Relaxed point defects in HgCd2O3 (R-3m)

Each is one defect in a periodic cell, named by the atoms that it adds and removes. Nearby atoms may have rearranged, and its site needn't be the most stable one. Unless it was free, the lattice is the bulk crystal's, which may come from another functional.

C in place of one O atom (CCd18Hg9O26, charge +4), loosely relaxed in r2SCAN:
54
Lattice="-5.1296 -8.8848 0 5.1296 -8.8848 0 1.7099 -4.936 8.9424" pbc="T T T"
Hg 3.406 -11.779 0.005
Hg 1.765 -8.93 0.005
Hg -0.077 -5.977 0.023
Hg 3.364 -6.044 0.12
Hg 1.586 -2.966 0.113
Hg 0.329 -17.583 0.852
O 1.704 -14.429 1.692
O -1.39 -9.082 1.69
O -0.03 -11.865 1.789
O 3.434 -11.714 1.994
O 1.836 -8.94 1.996
O -0.119 -5.994 2.033
O -1.742 -14.908 2.116
O -3.528 -11.832 2.114
Cd -2.358 -7.284 2.236
Cd -0.052 -13.756 3.028
Cd -1.681 -10.941 3.02
C 0.763 -17.339 3.077
Cd 1.619 -10.913 3.067
Cd 3.454 -13.626 3.194
Cd 0.186 -7.968 3.192
Cd 1.67 -4.963 3.202
Cd 5.019 -11.051 3.327
Cd 3.202 -7.897 3.33
O 1.421 -18.248 3.672
O 0.303 -16.323 3.684
O 1.646 -12.878 4.374
O -0.069 -9.905 4.372
O -1.681 -6.895 4.354
O -1.801 -12.886 4.485
O 3.487 -9.838 4.546
O 5.148 -12.876 4.662
O 1.684 -6.877 4.664
Cd 1.767 -14.857 5.634
Cd -1.72 -8.816 5.631
Cd -0.095 -11.902 5.714
Cd 3.307 -11.888 5.912
Cd 1.615 -8.965 5.911
Cd -0.045 -5.951 5.944
Cd -0.184 -17.88 6.045
Cd -2.016 -14.745 6.126
Cd -3.518 -12.147 6.125
O -0.024 -13.995 6.648
O 1.607 -16.848 6.712
O -1.87 -10.8 6.65
O 3.34 -13.888 6.959
O 1.56 -10.946 6.971
O -0.097 -7.936 6.96
O 5.06 -10.97 7.064
O 3.289 -7.91 7.055
O 1.727 -4.931 7.753
Hg 3.326 -19.483 8.63
Hg 0.175 -14.033 8.628
Hg 1.648 -16.816 8.737

C in place of one O atom (CCd18Hg9O26, charge +3, atomic moments summing to 0.8 μB), loosely relaxed in r2SCAN:
54
Lattice="-5.1296 -8.8848 0 5.1296 -8.8848 0 1.7099 -4.936 8.9424" pbc="T T T"
Hg 1.67 -14.849 0.137
Hg 3.342 -11.892 0.099
Hg 1.732 -8.836 0.077
Hg 0.004 -5.9 0.065
Hg -1.661 -14.848 0.193
C 5.111 -9.308 1.758
O 0.029 -11.755 1.896
O -1.688 -8.885 1.939
O -3.383 -11.838 1.977
O 1.675 -14.844 2.149
O 3.379 -11.826 2.086
O 1.719 -8.898 2.053
O 0 -5.907 2.057
O -0.009 -17.055 2.175
O -1.663 -14.835 2.203
Cd 0.022 -13.635 3.1
Cd -1.68 -10.836 3.128
Cd 3.424 -13.78 3.195
Cd 1.684 -10.84 3.217
Cd -0.001 -7.889 3.158
Cd 1.692 -4.876 3.195
Cd 2.016 -16.739 3.284
Cd 5.138 -10.979 3.26
Cd 3.149 -7.846 3.351
O 1.664 -18.643 4.458
O -1.66 -12.792 4.471
O 1.681 -12.826 4.521
O 5.118 -12.737 4.544
O -0.02 -9.814 4.506
O 3.482 -9.752 4.512
O 3.444 -15.709 4.578
O 1.654 -6.836 4.573
Cd -1.746 -14.708 5.782
Cd -3.402 -11.713 5.845
Cd -0.044 -5.89 5.826
Cd -0.016 -17.866 5.925
Cd 1.814 -14.665 5.899
Cd -0.014 -11.785 5.861
Cd 3.435 -11.784 5.902
Cd -1.679 -8.872 5.907
Cd 1.668 -8.851 5.922
O 1.68 -4.833 6.736
O 1.649 -16.696 6.839
O -0.015 -13.836 6.888
O 3.457 -7.797 6.91
O 3.475 -13.738 7.04
O 1.714 -10.832 7.009
O 5.148 -10.865 7.139
O -1.711 -10.829 7.081
O -0.017 -7.848 7.056
Hg 1.674 -5.312 8.634
Hg 1.691 -16.701 8.85
Hg -1.632 -16.789 8.921
Hg -0.002 -13.82 8.891

Cu in place of one Hg atom (Cd50CuHg24O75, charge -1), relaxed in r2SCAN:
150
Lattice="-8.5494 -4.936 8.9424 0 9.872 8.9424 -8.5494 4.936 -8.9424" pbc="T T T"
O -8.549 4.937 -7.132
O -10.253 3.953 -4.48
O -6.848 3.953 -4.479
O -8.55 6.901 -4.479
Cd -10.251 1.979 -3.172
Cd -6.849 1.98 -3.171
Cd -11.96 4.941 -3.172
Cd -8.55 4.935 -3.166
Cd -5.139 4.941 -3.171
Cd -10.26 7.886 -3.171
Cd -6.84 7.886 -3.171
Cd -13.679 1.974 -3.15
Cd -3.419 1.974 -3.149
Cd -8.549 10.859 -3.149
O -11.96 2.966 -2
O -8.55 2.964 -1.987
O -5.14 2.966 -1.999
O -10.257 5.92 -1.987
O -6.843 5.92 -1.986
O -8.55 8.872 -2
Hg -13.76 0.002 0
Hg -10.269 0 0
Hg -6.83 -0.001 0
Cu 0 0 0
Hg -15.428 2.89 0.001
Hg -1.669 2.892 0
Hg -11.971 2.96 -0.012
Hg -8.551 2.96 0.001
Hg -5.13 2.96 -0.011
Hg -10.262 5.922 0.001
Hg -6.84 5.923 0.001
Hg -3.415 5.914 0
Hg -8.551 8.884 -0.011
Hg -5.135 8.893 0
Hg -6.881 11.915 0
O -13.678 -0.007 1.993
O -10.261 -0.006 1.99
O -6.84 -0.006 1.99
O -3.422 -0.007 1.993
O -15.395 2.967 1.993
O -11.969 2.962 1.979
O -8.551 2.958 1.991
O -5.133 2.963 1.98
O -1.706 2.967 1.993
O -13.686 5.925 1.99
O -10.264 5.925 1.991
O -6.837 5.925 1.991
O -3.415 5.925 1.99
O -11.975 8.889 1.99
O -8.55 8.883 1.979
O -5.126 8.889 1.99
O -10.268 11.848 1.993
O -6.834 11.848 1.993
Cd -15.446 0.955 3.066
Cd -11.981 0.984 3.144
Cd -5.12 0.984 3.144
Cd -1.654 0.954 3.066
Cd -13.688 3.941 3.144
Cd -3.413 3.941 3.144
Cd -10.257 9.882 3.144
Cd -6.843 9.882 3.144
Cd -8.551 12.899 3.065
Cd -8.55 0.977 3.155
Cd -10.264 3.946 3.15
Cd -6.837 3.946 3.15
Cd -11.978 6.915 3.155
Cd -8.55 6.914 3.15
Cd -5.122 6.915 3.155
O -11.969 -0.987 4.472
O -8.549 -0.997 4.483
O -5.131 -0.986 4.471
O -13.687 1.97 4.46
O -10.261 1.972 4.471
O -6.839 1.972 4.471
O -3.412 1.969 4.46
O -15.388 4.936 4.472
O -11.972 4.936 4.471
O -8.55 4.936 4.471
O -5.128 4.936 4.471
O -1.711 4.935 4.471
O -13.687 7.902 4.483
O -10.261 7.899 4.471
O -6.839 7.899 4.471
O -3.412 7.901 4.482
O -11.969 10.858 4.471
O -8.55 10.868 4.459
O -5.131 10.858 4.471
Cd -10.256 -0.01 5.799
Cd -6.842 -0.011 5.799
Cd -11.977 2.957 5.787
Cd -8.549 2.957 5.792
Cd -5.122 2.956 5.787
Cd -13.686 5.931 5.798
Cd -10.262 5.925 5.792
Cd -6.836 5.925 5.792
Cd -3.412 5.931 5.798
Cd -11.98 8.888 5.799
Cd -8.549 8.894 5.787
Cd -5.119 8.887 5.798
Cd -8.548 -3.027 5.877
Cd -15.445 8.918 5.877
Cd -1.653 8.917 5.876
O -10.265 -1.976 6.949
O -6.832 -1.977 6.95
O -15.393 6.905 6.95
O -1.704 6.904 6.949
O -13.677 9.879 6.95
O -3.421 9.878 6.949
O -11.974 0.983 6.953
O -8.549 0.988 6.963
O -5.125 0.982 6.953
O -13.684 3.946 6.953
O -10.262 3.946 6.951
O -6.836 3.946 6.952
O -3.414 3.946 6.953
O -11.967 6.909 6.963
O -8.549 6.914 6.951
O -5.13 6.909 6.963
O -10.26 9.877 6.953
O -6.838 9.877 6.952
Hg -5.134 0.978 8.943
Hg -10.259 3.948 8.941
Hg -6.838 3.949 8.942
Hg -3.416 3.957 8.942
Hg -8.549 6.912 8.941
Hg -1.671 6.981 8.942
Hg -3.339 9.869 8.942
Hg -8.549 0.987 8.954
Hg -11.969 6.911 8.954
Hg -5.128 6.911 8.954
O -8.55 0.999 10.942
O -10.257 3.951 10.929
O -6.842 3.951 10.929
O -11.96 6.905 10.942
O -8.549 6.907 10.929
O -5.139 6.905 10.943
Cd -8.55 -0.987 12.092
Cd -10.26 1.985 12.114
Cd -6.84 1.986 12.114
Cd -11.96 4.93 12.114
Cd -8.55 4.936 12.109
Cd -5.139 4.931 12.114
Cd -13.68 7.897 12.092
Cd -10.25 7.892 12.114
Cd -6.849 7.892 12.114
Cd -3.42 7.898 12.092
O -8.549 2.97 13.422
O -10.252 5.918 13.422
O -6.847 5.919 13.422
O -8.549 4.935 16.074

Cu in place of one Hg atom (Cd50CuHg24O75, atomic moments summing to 1 μB), relaxed in r2SCAN:
150
Lattice="-8.5494 -4.936 8.9424 0 9.872 8.9424 -8.5494 4.936 -8.9424" pbc="T T T"
O -8.553 4.938 -7.178
O -10.243 3.961 -4.5
O -6.858 3.96 -4.505
O -8.551 6.888 -4.502
Cd -10.252 1.976 -3.166
Cd -6.848 1.977 -3.167
Cd -11.964 4.939 -3.162
Cd -8.548 4.934 -3.155
Cd -5.136 4.941 -3.166
Cd -10.259 7.89 -3.163
Cd -6.838 7.889 -3.166
Cd -13.675 1.978 -3.148
Cd -3.425 1.978 -3.147
Cd -8.55 10.853 -3.146
O -11.957 2.964 -2
O -8.55 2.961 -1.991
O -5.142 2.968 -2
O -10.256 5.92 -1.992
O -6.841 5.922 -1.992
O -8.547 8.87 -2
Hg -13.733 0 -0.002
Hg -10.266 -0.001 0.001
Hg -6.832 0.001 -0.001
Hg -3.366 0 0.002
Cu 0 0 0
Hg -1.683 2.917 0.003
Hg -11.967 2.961 -0.01
Hg -8.55 2.959 -0.001
Hg -5.131 2.963 -0.01
Hg -10.26 5.924 -0.002
Hg -6.837 5.925 -0.002
Hg -3.417 5.918 -0.001
Hg -8.548 8.881 -0.009
Hg -5.133 8.89 0.001
Hg -6.866 11.892 -0.002
O -13.693 -0.002 1.987
O -10.262 -0.003 1.991
O -6.836 -0.002 1.99
O -3.401 0 1.991
O -1.701 2.95 1.991
O -15.395 2.962 1.99
O -11.97 2.962 1.98
O -8.549 2.96 1.989
O -5.128 2.961 1.98
O -13.685 5.928 1.99
O -10.263 5.927 1.989
O -6.837 5.926 1.989
O -3.414 5.925 1.99
O -11.975 8.887 1.99
O -8.549 8.884 1.981
O -5.126 8.889 1.991
O -10.266 11.849 1.989
O -6.839 11.856 1.987
Cd -15.42 0.974 3.095
Cd -11.976 0.987 3.145
Cd -5.123 0.986 3.145
Cd -1.68 0.971 3.108
Cd -13.683 3.947 3.143
Cd -6.837 3.948 3.15
Cd -3.415 3.946 3.144
Cd -10.259 9.875 3.144
Cd -6.841 9.877 3.145
Cd -8.554 12.865 3.095
Cd -8.549 0.983 3.153
Cd -10.262 3.949 3.15
Cd -11.975 6.912 3.153
Cd -8.549 6.912 3.151
Cd -5.125 6.913 3.154
O -11.971 -0.987 4.47
O -8.549 -0.993 4.48
O -5.128 -0.987 4.47
O -13.69 1.97 4.459
O -10.262 1.971 4.47
O -6.835 1.972 4.47
O -3.406 1.967 4.459
O -15.391 4.937 4.472
O -11.974 4.937 4.471
O -8.549 4.936 4.471
O -5.124 4.935 4.471
O -1.708 4.935 4.471
O -13.692 7.905 4.484
O -10.264 7.9 4.472
O -6.837 7.901 4.472
O -3.409 7.902 4.484
O -11.971 10.859 4.473
O -8.55 10.866 4.462
O -5.128 10.859 4.472
Cd -8.545 -2.993 5.848
Cd -10.257 -0.005 5.798
Cd -6.84 -0.003 5.798
Cd -11.974 2.959 5.789
Cd -8.549 2.96 5.791
Cd -5.124 2.96 5.789
Cd -13.684 5.926 5.798
Cd -10.262 5.924 5.793
Cd -6.837 5.924 5.793
Cd -3.416 5.925 5.799
Cd -15.418 8.901 5.834
Cd -11.975 8.886 5.798
Cd -8.549 8.889 5.79
Cd -5.123 8.886 5.798
Cd -1.678 8.898 5.847
O -10.26 -1.983 6.956
O -6.833 -1.977 6.953
O -11.973 0.983 6.952
O -8.549 0.988 6.962
O -5.124 0.985 6.952
O -13.685 3.947 6.953
O -10.262 3.946 6.954
O -6.836 3.946 6.954
O -3.414 3.944 6.953
O -15.398 6.923 6.952
O -11.971 6.911 6.962
O -8.549 6.912 6.954
O -5.129 6.91 6.962
O -1.704 6.91 6.953
O -13.698 9.872 6.952
O -10.263 9.875 6.953
O -6.836 9.875 6.952
O -3.406 9.874 6.956
Hg -6.865 -2.019 8.943
Hg -5.132 0.983 8.942
Hg -10.261 3.948 8.944
Hg -6.838 3.948 8.944
Hg -3.417 3.953 8.943
Hg -8.549 6.913 8.944
Hg -1.684 6.955 8.942
Hg -8.55 0.991 8.952
Hg -11.967 6.909 8.952
Hg -5.131 6.911 8.952
O -8.552 1.002 10.942
O -10.258 3.95 10.934
O -6.842 3.952 10.934
O -11.956 6.904 10.943
O -8.549 6.911 10.934
O -5.141 6.908 10.942
Cd -8.549 -0.98 12.089
Cd -10.261 1.983 12.109
Cd -6.839 1.982 12.106
Cd -11.962 4.931 12.109
Cd -8.551 4.938 12.098
Cd -5.135 4.933 12.105
Cd -13.674 7.894 12.09
Cd -10.251 7.895 12.11
Cd -6.847 7.896 12.109
Cd -3.424 7.894 12.091
O -8.548 2.984 13.444
O -10.24 5.912 13.448
O -6.855 5.911 13.443
O -8.546 4.934 16.121
